Relaxed structures from a DFT study of S on Ru's site at the top of the slip by 1/3[1-100] on (0001) in Ru (P63/mmc)

They can include metastable forms and reference structures, such as a clean host or a free molecule. Learned potentials proposed many of the starting structures, and made any amorphous part.

A guest at one site (Ru119S), relaxed in r2SCAN with the slip held:
120
Lattice="8.1128 -4.6839 0 0 9.3679 0 0 0.8743 21.4274" pbc="T T T"
Ru 5.407 -1.56 0.995
Ru 8.11 -1.565 0.998
Ru 1.354 0.778 1
Ru 4.055 0.778 1
Ru 6.759 0.779 0.998
Ru 2.704 3.123 0.99
Ru 5.412 3.119 0.998
Ru 1.352 5.469 0.995
Ru 4.056 5.469 0.995
Ru 6.762 5.463 0.998
Ru 0.002 7.808 0.995
Ru 2.704 7.811 1.004
Ru 6.762 -0.788 3.139
Ru 0.008 1.556 3.142
Ru 5.4 1.556 3.142
Ru 1.34 3.907 3.115
Ru 4.068 3.907 3.115
Ru 6.759 3.896 3.139
Ru 0.002 6.249 3.137
Ru 5.406 6.249 3.137
Ru 2.704 6.251 3.141
Ru 4.049 -0.776 3.152
Ru 2.704 1.558 3.151
Ru 1.359 8.592 3.152
Ru 5.405 -1.554 5.248
Ru 6.768 0.771 5.247
Ru 2.704 3.172 5.19
Ru 6.754 5.455 5.247
Ru 0.004 7.814 5.248
Ru 1.365 0.777 5.313
Ru 4.043 0.777 5.313
Ru 0.005 3.111 5.259
Ru 5.404 3.111 5.259
Ru 1.349 5.458 5.25
Ru 4.06 5.458 5.25
Ru 2.704 7.805 5.28
S 2.704 1.899 7.213
Ru 8.103 1.57 7.34
Ru 5.418 6.253 7.34
Ru 8.003 -3.145 7.36
Ru 4.074 -0.87 7.427
Ru 6.762 -0.814 7.355
Ru 5.518 1.539 7.36
Ru 1.33 3.891 7.398
Ru 4.078 3.891 7.398
Ru 6.76 3.87 7.355
Ru 2.704 6.205 7.352
Ru 1.335 8.498 7.427
Ru 1.37 1.651 9.601
Ru 4.039 1.651 9.601
Ru 6.739 -3.031 9.677
Ru 2.704 -0.712 9.684
Ru 5.424 -0.679 9.68
Ru 8.102 -0.68 9.674
Ru 6.783 1.653 9.677
Ru 2.704 4.015 9.694
Ru 5.42 4.004 9.674
Ru 8.098 4.005 9.68
Ru 1.343 6.333 9.664
Ru 4.066 6.333 9.664
Ru 0.019 2.425 11.732
Ru 5.39 2.425 11.732
Ru 5.408 -2.246 11.775
Ru 1.358 0.102 11.77
Ru 4.05 0.102 11.77
Ru 6.762 0.096 11.785
Ru 2.704 2.431 11.755
Ru 1.349 4.779 11.78
Ru 4.06 4.779 11.78
Ru 6.759 4.78 11.785
Ru 0.001 7.122 11.775
Ru 2.704 7.117 11.769
Ru 6.764 -3.025 13.886
Ru 2.704 -0.688 13.895
Ru 5.406 -0.684 13.886
Ru 1.357 1.656 13.89
Ru 4.052 1.656 13.89
Ru 6.757 1.659 13.886
Ru 0.001 3.991 13.887
Ru 2.704 3.991 13.886
Ru 5.408 3.991 13.887
Ru 1.352 6.341 13.89
Ru 4.056 6.341 13.89
Ru 0.003 8.684 13.886
Ru 5.409 -2.247 16.034
Ru 1.351 0.093 16.035
Ru 4.058 0.093 16.035
Ru 6.76 0.092 16.031
Ru 0 2.435 16.03
Ru 2.704 2.437 16.035
Ru 5.409 2.435 16.03
Ru 1.35 4.778 16.033
Ru 4.058 4.778 16.033
Ru 6.761 4.776 16.031
Ru -0.001 7.121 16.034
Ru 2.704 7.119 16.035
Ru 6.762 -3.029 18.168
Ru 2.704 -0.686 18.168
Ru 5.408 -0.686 18.165
Ru 1.353 1.655 18.165
Ru 4.056 1.655 18.165
Ru 6.76 1.655 18.168
Ru 0 3.996 18.166
Ru 2.704 3.997 18.157
Ru 5.408 3.996 18.166
Ru 1.351 6.338 18.166
Ru 4.058 6.338 18.166
Ru 0.001 8.682 18.165
Ru 5.409 -2.247 20.292
Ru 1.353 0.093 20.292
Ru 4.056 0.093 20.292
Ru 6.762 0.092 20.291
Ru 0.003 2.435 20.287
Ru 2.704 2.438 20.302
Ru 5.406 2.435 20.287
Ru 8.112 2.437 20.292
Ru 1.352 4.776 20.29
Ru 4.056 4.776 20.29
Ru 6.759 4.776 20.291
Ru 2.704 7.122 20.284

A guest at one site (Ru119S), relaxed in r2SCAN with the slip held:
120
Lattice="8.1128 -4.6839 0 0 9.3679 0 0 0.8743 21.4274" pbc="T T T"
Ru 5.405 -1.559 0.987
Ru 8.11 -1.56 0.983
Ru 1.352 0.779 0.999
Ru 4.057 0.781 0.98
Ru 6.759 0.78 0.985
Ru 2.707 3.123 0.983
Ru 5.412 3.125 0.987
Ru 8.111 3.121 0.98
Ru 1.352 5.464 0.989
Ru 4.058 5.464 0.985
Ru 6.76 5.465 0.98
Ru 2.706 7.805 0.98
Ru 4.045 -0.774 3.132
Ru 6.752 -0.781 3.121
Ru 0.016 1.557 3.093
Ru 2.688 1.557 3.093
Ru 5.406 1.561 3.127
Ru 8.107 1.558 3.121
Ru 1.352 3.897 3.126
Ru 4.065 3.903 3.121
Ru 6.772 3.91 3.132
Ru 2.71 6.242 3.121
Ru 5.411 6.245 3.127
Ru 1.352 8.595 3.082
Ru 5.41 -1.547 5.244
Ru 8.11 -1.516 5.23
Ru 4.047 0.793 5.25
Ru 6.75 0.788 5.246
Ru 5.408 3.137 5.244
Ru 8.102 3.127 5.244
Ru 2.707 3.168 5.23
Ru 1.352 5.488 5.227
Ru 4.067 5.472 5.246
Ru 6.77 5.477 5.25
Ru 2.715 7.811 5.244
S 1.352 0.589 5.833
Ru 6.747 -0.763 7.346
Ru 1.352 3.928 7.319
Ru 4.07 3.921 7.346
Ru 0.011 6.221 7.347
Ru 2.693 6.221 7.347
Ru 8.065 -3.06 7.421
Ru 4.061 -0.788 7.353
Ru 2.752 1.624 7.421
Ru 5.397 1.569 7.354
Ru 6.756 3.896 7.353
Ru 5.42 6.253 7.354
Ru 1.352 8.449 7.502
Ru 0.013 3.998 9.648
Ru 2.691 3.998 9.648
Ru 6.747 -3.037 9.678
Ru 2.731 -0.672 9.699
Ru 5.399 -0.686 9.669
Ru 1.352 1.622 9.666
Ru 4.07 1.647 9.678
Ru 6.764 1.656 9.66
Ru 5.418 3.998 9.669
Ru 8.086 4.012 9.699
Ru 4.053 6.34 9.66
Ru 1.352 6.351 9.663
Ru 5.404 -2.247 11.772
Ru 1.352 0.095 11.781
Ru 4.066 0.099 11.789
Ru 6.766 0.09 11.76
Ru 0.002 2.436 11.768
Ru 2.703 2.436 11.768
Ru 5.413 2.437 11.772
Ru 8.11 2.432 11.771
Ru 1.352 4.776 11.762
Ru 4.051 4.774 11.76
Ru 6.751 4.783 11.789
Ru 2.707 7.116 11.771
Ru 6.762 -3.026 13.887
Ru 2.706 -0.689 13.89
Ru 5.412 -0.686 13.889
Ru 1.352 1.656 13.894
Ru 4.055 1.658 13.887
Ru 6.76 1.652 13.888
Ru 0.003 3.999 13.884
Ru 2.702 3.999 13.884
Ru 5.405 3.998 13.889
Ru 8.111 3.995 13.89
Ru 1.352 6.336 13.885
Ru 4.057 6.336 13.888
Ru 5.408 -2.249 16.03
Ru 1.352 0.093 16.027
Ru 4.057 0.094 16.032
Ru 6.762 0.093 16.031
Ru -0.001 2.436 16.028
Ru 2.705 2.436 16.028
Ru 5.409 2.435 16.03
Ru 1.352 4.778 16.032
Ru 4.055 4.777 16.031
Ru 6.76 4.778 16.032
Ru 0 7.12 16.031
Ru 2.705 7.12 16.031
Ru 6.763 -3.03 18.157
Ru 2.705 -0.687 18.156
Ru 5.407 -0.686 18.161
Ru 1.352 1.655 18.167
Ru 4.054 1.654 18.157
Ru 6.76 1.656 18.163
Ru 0.001 3.997 18.156
Ru 2.703 3.997 18.156
Ru 5.41 3.998 18.161
Ru 8.112 3.997 18.156
Ru 1.352 6.337 18.159
Ru 4.057 6.339 18.163
Ru 5.408 -2.249 20.279
Ru 1.352 0.093 20.28
Ru 4.053 0.096 20.29
Ru 6.761 0.094 20.278
Ru 0.001 2.437 20.282
Ru 2.703 2.437 20.282
Ru 5.409 2.435 20.279
Ru 8.112 2.434 20.277
Ru 1.352 4.775 20.292
Ru 4.056 4.778 20.278
Ru 6.764 4.78 20.29
Ru 2.706 7.118 20.277

A guest at one site (Ru119S), relaxed in r2SCAN with the slip held:
120
Lattice="8.1128 -4.6839 0 0 9.3679 0 0 0.8743 21.4274" pbc="T T T"
Ru 5.413 -1.56 0.992
Ru 8.104 -1.555 1.002
Ru 1.312 0.759 0.975
Ru 4.096 0.759 0.975
Ru 6.76 0.776 0.989
Ru 5.417 3.129 1.002
Ru 8.108 3.124 0.992
Ru 2.704 3.162 0.986
Ru 1.357 5.469 0.991
Ru 4.051 5.469 0.991
Ru 6.762 5.459 0.989
Ru 2.704 7.797 0.998
S 2.704 1.532 2.678
Ru 6.756 -0.775 3.149
Ru 6.766 3.909 3.149
Ru 0.001 6.245 3.145
Ru 2.704 6.243 3.145
Ru 5.408 6.245 3.145
Ru 8.077 -3.111 3.155
Ru 4.066 -0.809 3.157
Ru 5.445 1.573 3.155
Ru 1.327 3.931 3.155
Ru 4.082 3.931 3.155
Ru 1.342 8.559 3.157
Ru 5.415 -1.567 5.273
Ru 1.367 0.79 5.294
Ru 4.041 0.79 5.294
Ru 6.765 0.775 5.274
Ru 0.009 3.12 5.266
Ru 2.704 3.103 5.286
Ru 5.399 3.12 5.266
Ru 8.107 3.117 5.273
Ru 1.356 5.475 5.27
Ru 4.053 5.475 5.27
Ru 6.757 5.459 5.274
Ru 2.704 7.816 5.265
Ru 8.106 -3.127 7.373
Ru 4.068 -0.777 7.374
Ru 6.753 -0.789 7.366
Ru 2.704 1.567 7.363
Ru 5.416 1.557 7.373
Ru 8.112 1.554 7.369
Ru 1.365 3.912 7.372
Ru 4.044 3.912 7.372
Ru 6.768 3.895 7.366
Ru 5.41 6.238 7.369
Ru 2.704 6.253 7.369
Ru 1.34 8.591 7.374
Ru 6.751 -3.025 9.676
Ru 2.704 -0.698 9.665
Ru 5.413 -0.677 9.672
Ru 1.36 1.652 9.676
Ru 4.049 1.652 9.676
Ru 6.771 1.659 9.676
Ru 0.003 3.988 9.667
Ru 2.704 3.995 9.668
Ru 5.405 3.988 9.667
Ru 8.108 4.007 9.672
Ru 1.343 6.343 9.671
Ru 4.066 6.343 9.671
Ru 5.409 -2.247 11.775
Ru 1.354 0.092 11.775
Ru 4.054 0.092 11.775
Ru 6.764 0.095 11.775
Ru 0.002 2.435 11.773
Ru 2.704 2.436 11.769
Ru 5.407 2.435 11.773
Ru 1.351 4.778 11.772
Ru 4.057 4.778 11.772
Ru 6.758 4.779 11.775
Ru 0 7.121 11.775
Ru 2.704 7.119 11.774
Ru 6.763 -3.029 13.89
Ru 2.704 -0.688 13.89
Ru 5.409 -0.686 13.889
Ru 1.354 1.655 13.892
Ru 4.055 1.655 13.892
Ru 6.759 1.655 13.89
Ru 0.002 3.996 13.887
Ru 2.704 3.998 13.889
Ru 5.407 3.996 13.887
Ru 1.352 6.338 13.89
Ru 4.057 6.338 13.89
Ru 0 8.681 13.889
Ru 5.409 -2.248 16.036
Ru 1.351 0.093 16.036
Ru 4.058 0.093 16.036
Ru 6.762 0.093 16.033
Ru 0.001 2.436 16.034
Ru 2.704 2.435 16.036
Ru 5.408 2.436 16.034
Ru 1.352 4.779 16.034
Ru 4.056 4.779 16.034
Ru 6.759 4.777 16.033
Ru 0 7.119 16.036
Ru 2.704 7.12 16.031
Ru 6.762 -3.029 18.167
Ru 2.704 -0.688 18.158
Ru 5.409 -0.687 18.167
Ru 1.351 1.654 18.162
Ru 4.058 1.654 18.162
Ru 6.759 1.655 18.167
Ru 0.002 3.997 18.159
Ru 2.704 3.999 18.161
Ru 5.407 3.997 18.159
Ru 1.353 6.339 18.168
Ru 4.056 6.339 18.168
Ru -0.001 8.681 18.167
Ru 5.409 -2.248 20.284
Ru 8.109 -2.241 20.282
Ru 1.358 0.088 20.284
Ru 4.051 0.088 20.284
Ru 6.763 0.092 20.285
Ru 2.704 2.437 20.285
Ru 5.412 2.443 20.282
Ru 1.346 4.776 20.284
Ru 4.063 4.776 20.284
Ru 6.759 4.776 20.285
Ru 0 7.12 20.284
Ru 2.704 7.119 20.282

A guest at one site (Ru119S), relaxed in r2SCAN with the slip held:
120
Lattice="8.1128 -4.6839 0 0 9.3679 0 0 0.8743 21.4274" pbc="T T T"
S 1.352 1.044 0.626
Ru 5.414 -1.588 1.001
Ru 8.106 -1.557 1.006
Ru 4.105 0.742 1.006
Ru 6.758 0.776 0.998
Ru 2.711 3.127 1.006
Ru 5.403 3.096 1.001
Ru 8.09 3.068 1.011
Ru 1.352 5.442 1.001
Ru 6.712 5.426 1.006
Ru 4.059 5.46 0.998
Ru 2.727 7.752 1.011
Ru 4.045 -0.774 3.145
Ru 1.352 3.895 3.149
Ru 6.772 3.91 3.145
Ru 6.756 -0.774 3.151
Ru 0 1.552 3.175
Ru 2.704 1.552 3.175
Ru 5.412 1.565 3.155
Ru 4.061 3.91 3.151
Ru 0 6.24 3.155
Ru 2.704 6.24 3.155
Ru 5.405 6.249 3.155
Ru 1.352 8.592 3.164
Ru 5.405 -1.559 5.262
Ru 1.352 0.778 5.261
Ru 4.053 0.78 5.266
Ru 6.76 0.78 5.269
Ru -0.001 3.124 5.265
Ru 2.705 3.124 5.265
Ru 5.412 3.125 5.262
Ru 1.352 5.463 5.261
Ru 4.058 5.464 5.269
Ru 6.764 5.464 5.266
Ru 0.001 7.806 5.267
Ru 2.704 7.806 5.267
Ru 8.105 -3.112 7.374
Ru 4.049 -0.778 7.361
Ru 6.759 -0.782 7.368
Ru 2.712 1.572 7.374
Ru 5.406 1.559 7.369
Ru 1.352 3.898 7.352
Ru 4.058 3.902 7.368
Ru 6.768 3.906 7.361
Ru 0.007 6.24 7.37
Ru 2.697 6.24 7.37
Ru 5.411 6.243 7.369
Ru 1.352 8.584 7.374
Ru 6.759 -3.029 9.669
Ru 2.707 -0.687 9.673
Ru 5.407 -0.688 9.666
Ru 1.352 1.642 9.661
Ru 4.058 1.655 9.669
Ru 6.76 1.658 9.67
Ru 0 3.998 9.666
Ru 2.705 3.998 9.666
Ru 5.41 3.996 9.666
Ru 8.111 3.997 9.673
Ru 1.352 6.344 9.671
Ru 4.057 6.342 9.67
Ru 5.41 -2.248 11.771
Ru 1.352 0.093 11.773
Ru 4.057 0.093 11.771
Ru 6.764 0.093 11.768
Ru 0.002 2.436 11.769
Ru 2.703 2.436 11.769
Ru 5.407 2.435 11.771
Ru 8.112 2.437 11.773
Ru 1.352 4.778 11.769
Ru 4.054 4.777 11.768
Ru 6.76 4.777 11.771
Ru 2.705 7.121 11.773
Ru 6.762 -3.03 13.887
Ru 2.704 -0.687 13.889
Ru 5.408 -0.686 13.885
Ru 1.352 1.658 13.894
Ru 4.055 1.654 13.887
Ru 6.761 1.655 13.89
Ru 0.001 3.996 13.888
Ru 2.703 3.996 13.888
Ru 5.41 3.998 13.885
Ru 1.352 6.338 13.887
Ru 4.057 6.339 13.89
Ru 0 8.681 13.889
Ru 5.408 -2.248 16.032
Ru 8.112 -2.249 16.03
Ru 1.352 0.09 16.031
Ru 4.054 0.09 16.032
Ru 6.758 0.094 16.031
Ru 2.705 2.435 16.03
Ru 5.41 2.436 16.032
Ru 1.352 4.783 16.027
Ru 4.059 4.778 16.031
Ru 6.763 4.774 16.032
Ru 0.001 7.122 16.037
Ru 2.703 7.122 16.037
Ru 6.752 -3.04 18.149
Ru 4.065 1.644 18.149
Ru 0.003 4.004 18.149
Ru 2.701 4.004 18.149
Ru 2.705 -0.681 18.174
Ru 5.406 -0.689 18.163
Ru 1.352 1.651 18.166
Ru 6.76 1.657 18.163
Ru 5.411 3.995 18.163
Ru 8.112 4.003 18.174
Ru 1.352 6.339 18.162
Ru 4.057 6.341 18.163
Ru 5.412 -2.248 20.282
Ru 8.069 -2.23 20.256
Ru 1.352 0.087 20.31
Ru 4.058 0.082 20.299
Ru 6.755 0.093 20.283
Ru 5.405 2.436 20.282
Ru 2.749 2.454 20.256
Ru 1.352 4.78 20.285
Ru 4.062 4.777 20.283
Ru 6.759 4.766 20.299
Ru 0.008 7.115 20.287
Ru 2.696 7.115 20.287

A guest at one site (Ru119S), relaxed in r2SCAN with the slip held:
120
Lattice="8.1128 -4.6839 0 0 9.3679 0 0 0.8743 21.4274" pbc="T T T"
Ru 5.406 -1.56 0.999
Ru 1.352 0.778 0.985
Ru 4.056 0.782 1.005
Ru 6.76 0.781 1.003
Ru 0 3.124 1.005
Ru 2.705 3.124 1.005
Ru 5.411 3.124 0.999
Ru 1.352 5.461 1.001
Ru 4.058 5.465 1.003
Ru 6.761 5.466 1.005
Ru 0 7.805 1.003
Ru 2.704 7.805 1.003
Ru 4.052 -0.78 3.137
Ru 6.76 -0.779 3.148
Ru 0.001 1.561 3.147
Ru 2.703 1.561 3.147
Ru 5.41 1.561 3.15
Ru 8.112 1.56 3.147
Ru 1.352 3.9 3.138
Ru 4.057 3.905 3.148
Ru 6.765 3.904 3.137
Ru 2.705 6.244 3.147
Ru 5.407 6.245 3.15
Ru 1.352 8.587 3.147
Ru 5.407 -1.56 5.262
Ru 8.111 -1.561 5.265
Ru 1.352 0.784 5.256
Ru 4.053 0.778 5.265
Ru 6.761 0.784 5.261
Ru 2.706 3.123 5.265
Ru 5.41 3.124 5.262
Ru 1.352 5.462 5.261
Ru 4.056 5.468 5.261
Ru 6.764 5.462 5.265
Ru 0.002 7.805 5.268
Ru 2.702 7.805 5.268
Ru 8.101 -3.119 7.37
Ru 4.057 -0.785 7.362
Ru 6.761 -0.777 7.362
Ru 2.716 1.565 7.37
Ru 5.4 1.56 7.364
Ru 1.352 3.9 7.359
Ru 4.056 3.907 7.362
Ru 6.76 3.899 7.362
Ru 0.008 6.242 7.366
Ru 2.696 6.242 7.366
Ru 5.418 6.243 7.364
Ru 1.352 8.596 7.369
Ru 6.762 -3.033 9.666
Ru 2.703 -0.686 9.669
Ru 5.408 -0.684 9.665
Ru 1.352 1.648 9.669
Ru 4.055 1.651 9.666
Ru 6.762 1.658 9.669
Ru 0 3.996 9.664
Ru 2.705 3.996 9.664
Ru 5.409 4 9.665
Ru 1.352 6.342 9.665
Ru 4.056 6.342 9.669
Ru 0.001 8.682 9.669
Ru 5.409 -2.248 11.77
Ru 1.352 0.089 11.769
Ru 4.056 0.093 11.765
Ru 6.76 0.093 11.767
Ru 0.001 2.436 11.766
Ru 2.704 2.436 11.766
Ru 5.408 2.436 11.77
Ru 1.352 4.783 11.76
Ru 4.057 4.777 11.767
Ru 6.761 4.777 11.765
Ru 0.001 7.12 11.773
Ru 2.703 7.12 11.773
Ru 6.755 -3.037 13.875
Ru 2.709 -0.684 13.889
Ru 5.407 -0.687 13.884
Ru 4.062 1.647 13.875
Ru 1.352 1.651 13.886
Ru 6.76 1.654 13.883
Ru 0.006 4.005 13.875
Ru 2.699 4.005 13.875
Ru 5.41 3.997 13.884
Ru 8.108 4 13.889
Ru 1.352 6.338 13.886
Ru 4.057 6.338 13.883
Ru 5.411 -2.247 16.028
Ru 8.067 -2.226 16
Ru 1.352 0.069 16.036
Ru 4.062 0.084 16.042
Ru 6.756 0.091 16.03
Ru 5.406 2.437 16.028
Ru 2.75 2.458 16
Ru 1.352 4.784 16.035
Ru 4.061 4.775 16.03
Ru 6.756 4.768 16.042
Ru 0.007 7.116 16.032
Ru 2.697 7.116 16.032
S 1.352 1.77 17.725
Ru 6.726 -3.05 18.179
Ru 2.727 -0.721 18.185
Ru 5.414 -0.699 18.174
Ru 8.107 -0.672 18.18
Ru 4.091 1.634 18.179
Ru 6.763 1.652 18.17
Ru 2.71 4.012 18.18
Ru 5.403 3.985 18.174
Ru 8.09 3.963 18.185
Ru 1.352 6.335 18.174
Ru 4.054 6.336 18.17
Ru 5.404 -2.245 20.303
Ru 1.352 0.107 20.32
Ru 4.048 0.099 20.294
Ru 6.756 0.098 20.301
Ru 0.004 2.428 20.331
Ru 2.7 2.428 20.331
Ru 5.413 2.439 20.303
Ru 1.352 4.768 20.295
Ru 4.061 4.782 20.301
Ru 6.769 4.783 20.294
Ru 0.002 7.112 20.305
Ru 2.702 7.112 20.305

A guest at one site (Ru119S), relaxed in r2SCAN with the slip held:
120
Lattice="8.1128 -4.6839 0 0 9.3679 0 0 0.8743 21.4274" pbc="T T T"
Ru 5.41 -1.562 0.993
Ru 1.352 0.781 1
Ru 4.056 0.781 1
Ru 6.762 0.779 0.998
Ru 0.001 3.125 1.002
Ru 2.704 3.125 0.991
Ru 5.407 3.125 1.002
Ru 8.111 3.121 0.993
Ru 1.353 5.464 0.999
Ru 4.056 5.464 0.999
Ru 6.759 5.463 0.998
Ru 2.704 7.807 1
Ru 4.055 -0.78 3.14
Ru 6.762 -0.786 3.142
Ru 0 1.565 3.129
Ru 2.704 1.566 3.149
Ru 5.408 1.565 3.129
Ru 8.112 1.561 3.138
Ru 1.353 3.899 3.142
Ru 4.055 3.899 3.142
Ru 6.759 3.898 3.142
Ru 5.409 6.245 3.138
Ru 2.704 6.253 3.137
Ru 1.354 8.588 3.14
Ru 6.757 0.775 5.246
Ru 6.764 5.459 5.246
Ru 5.403 -1.566 5.258
Ru 1.341 0.784 5.272
Ru 4.068 0.784 5.272
Ru 0.012 3.126 5.272
Ru 2.704 3.131 5.257
Ru 5.397 3.126 5.272
Ru 1.356 5.461 5.25
Ru 4.052 5.461 5.25
Ru 0.006 7.801 5.258
Ru 2.704 7.813 5.265
S 2.704 1.187 7.256
Ru 8.104 1.542 7.341
Ru 5.417 6.226 7.341
Ru 2.704 6.277 7.343
Ru 7.983 -3.066 7.369
Ru 4.064 -0.766 7.427
Ru 6.752 -0.746 7.353
Ru 5.538 1.618 7.369
Ru 6.769 3.938 7.353
Ru 1.332 3.987 7.401
Ru 4.077 3.987 7.401
Ru 1.344 8.602 7.427
Ru 1.375 1.653 9.585
Ru 4.033 1.653 9.585
Ru 2.704 4.005 9.645
Ru 6.729 -3.026 9.682
Ru 2.704 -0.726 9.73
Ru 5.428 -0.687 9.686
Ru 8.1 -0.69 9.662
Ru 6.792 1.658 9.682
Ru 5.422 3.994 9.662
Ru 8.093 3.997 9.686
Ru 1.34 6.356 9.669
Ru 4.068 6.356 9.669
Ru 0.021 2.424 11.73
Ru 2.704 2.438 11.742
Ru 5.387 2.424 11.73
Ru 5.41 -2.246 11.781
Ru 1.353 0.104 11.777
Ru 4.055 0.104 11.777
Ru 6.764 0.096 11.78
Ru 8.111 2.438 11.781
Ru 1.352 4.777 11.769
Ru 4.057 4.777 11.769
Ru 6.757 4.78 11.78
Ru 2.704 7.112 11.777
Ru 6.765 -3.026 13.887
Ru 2.704 -0.688 13.894
Ru 5.407 -0.684 13.888
Ru 1.358 1.66 13.891
Ru 4.05 1.66 13.891
Ru 6.756 1.658 13.887
Ru 0.002 3.992 13.884
Ru 2.704 3.991 13.88
Ru 5.407 3.992 13.884
Ru 1.352 6.336 13.89
Ru 4.057 6.336 13.89
Ru 0.001 8.684 13.888
Ru 5.41 -2.248 16.034
Ru 1.352 0.093 16.036
Ru 4.057 0.093 16.036
Ru 6.762 0.092 16.031
Ru -0.001 2.436 16.028
Ru 2.704 2.437 16.034
Ru 5.409 2.436 16.028
Ru 8.112 2.436 16.034
Ru 1.351 4.778 16.034
Ru 4.058 4.778 16.034
Ru 6.76 4.776 16.031
Ru 2.704 7.12 16.034
Ru 6.763 -3.029 18.168
Ru 2.704 -0.685 18.17
Ru 5.407 -0.686 18.164
Ru 1.353 1.655 18.164
Ru 4.056 1.655 18.164
Ru 6.759 1.655 18.168
Ru 0 3.996 18.165
Ru 2.704 3.997 18.155
Ru 5.409 3.996 18.165
Ru 1.35 6.337 18.168
Ru 4.058 6.337 18.168
Ru 0.001 8.682 18.164
Ru 5.409 -2.247 20.292
Ru 1.352 0.093 20.295
Ru 4.056 0.093 20.295
Ru 6.763 0.092 20.29
Ru 0.003 2.436 20.287
Ru 2.704 2.436 20.304
Ru 5.406 2.436 20.287
Ru 1.353 4.776 20.29
Ru 4.055 4.776 20.29
Ru 6.759 4.776 20.29
Ru 0 7.121 20.292
Ru 2.704 7.122 20.285

A guest at one site (Ru119S), relaxed in r2SCAN with the slip held:
120
Lattice="8.1128 -4.6839 0 0 9.3679 0 0 0.8743 21.4274" pbc="T T T"
Ru 5.406 -1.562 0.991
Ru 1.352 0.777 0.996
Ru 4.068 0.769 0.976
Ru 6.76 0.783 0.989
Ru 0 3.133 0.979
Ru 2.704 3.133 0.979
Ru 5.411 3.122 0.991
Ru 8.112 3.126 1.001
Ru 1.352 5.463 0.99
Ru 4.057 5.466 0.989
Ru 6.749 5.453 0.976
Ru 2.705 7.81 1.001
Ru 8.064 -3.104 3.091
Ru 4.059 -0.796 3.145
Ru 6.756 -0.778 3.134
Ru 2.753 1.58 3.091
Ru 5.407 1.559 3.134
Ru 1.352 3.907 3.131
Ru 4.061 3.906 3.134
Ru 6.758 3.888 3.145
Ru 0.009 6.24 3.139
Ru 2.696 6.24 3.139
Ru 5.41 6.243 3.134
Ru 1.352 8.588 3.159
S 1.352 1.04 4.864
Ru 5.418 -1.584 5.261
Ru 8.107 -1.564 5.27
Ru 4.085 0.737 5.27
Ru 6.765 0.778 5.262
Ru 2.711 3.12 5.27
Ru 5.399 3.1 5.261
Ru 8.099 3.075 5.286
Ru 1.352 5.443 5.266
Ru 6.732 5.421 5.27
Ru 4.052 5.462 5.262
Ru 2.718 7.759 5.286
Ru 1.352 8.717 7.339
Ru 8.065 -3.148 7.413
Ru 4.059 -0.803 7.359
Ru 6.76 -0.764 7.361
Ru 2.752 1.535 7.413
Ru 5.403 1.554 7.37
Ru 1.352 3.87 7.374
Ru 4.057 3.92 7.361
Ru 6.758 3.881 7.359
Ru 0.025 6.236 7.39
Ru 2.68 6.236 7.39
Ru 5.414 6.237 7.37
Ru 6.777 -3.02 9.642
Ru 4.04 1.663 9.642
Ru 2.707 -0.703 9.662
Ru 5.408 -0.683 9.665
Ru 1.352 1.648 9.66
Ru 6.759 1.653 9.675
Ru 0.006 4.006 9.675
Ru 2.698 4.006 9.675
Ru 5.409 4.001 9.665
Ru 8.11 3.981 9.662
Ru 1.352 6.339 9.683
Ru 4.058 6.337 9.675
Ru 5.407 -2.247 11.775
Ru 1.352 0.09 11.766
Ru 4.053 0.098 11.756
Ru 6.758 0.09 11.77
Ru 0.001 2.436 11.774
Ru 2.703 2.436 11.774
Ru 5.41 2.437 11.775
Ru 8.11 2.434 11.776
Ru 1.352 4.778 11.773
Ru 4.059 4.774 11.77
Ru 6.764 4.782 11.756
Ru 2.707 7.118 11.776
Ru 6.761 -3.029 13.884
Ru 2.705 -0.686 13.889
Ru 5.406 -0.686 13.887
Ru 1.352 1.651 13.883
Ru 4.056 1.655 13.884
Ru 6.759 1.654 13.887
Ru -0.001 3.998 13.89
Ru 2.705 3.998 13.89
Ru 5.411 3.998 13.887
Ru 8.112 3.998 13.889
Ru 1.352 6.34 13.893
Ru 4.058 6.338 13.887
Ru 5.409 -2.248 16.032
Ru 1.352 0.093 16.032
Ru 4.055 0.094 16.03
Ru 6.76 0.094 16.029
Ru 0 2.435 16.031
Ru 2.704 2.435 16.031
Ru 5.408 2.435 16.032
Ru 8.111 2.437 16.035
Ru 1.352 4.778 16.031
Ru 4.057 4.778 16.029
Ru 6.762 4.778 16.03
Ru 2.707 7.121 16.035
Ru 6.762 -3.031 18.161
Ru 2.703 -0.686 18.165
Ru 5.407 -0.687 18.162
Ru 8.112 -0.688 18.163
Ru 1.352 1.656 18.163
Ru 4.055 1.653 18.161
Ru 6.76 1.656 18.166
Ru 2.705 3.996 18.163
Ru 5.41 3.997 18.162
Ru 1.352 6.339 18.163
Ru 4.057 6.34 18.166
Ru 0.001 8.682 18.165
Ru 5.408 -2.248 20.287
Ru 1.352 0.093 20.291
Ru 4.053 0.09 20.285
Ru 6.759 0.095 20.283
Ru 0 2.435 20.287
Ru 2.704 2.435 20.287
Ru 5.409 2.436 20.287
Ru 1.352 4.78 20.28
Ru 4.058 4.779 20.283
Ru 6.764 4.774 20.285
Ru 0.001 7.121 20.289
Ru 2.703 7.121 20.289
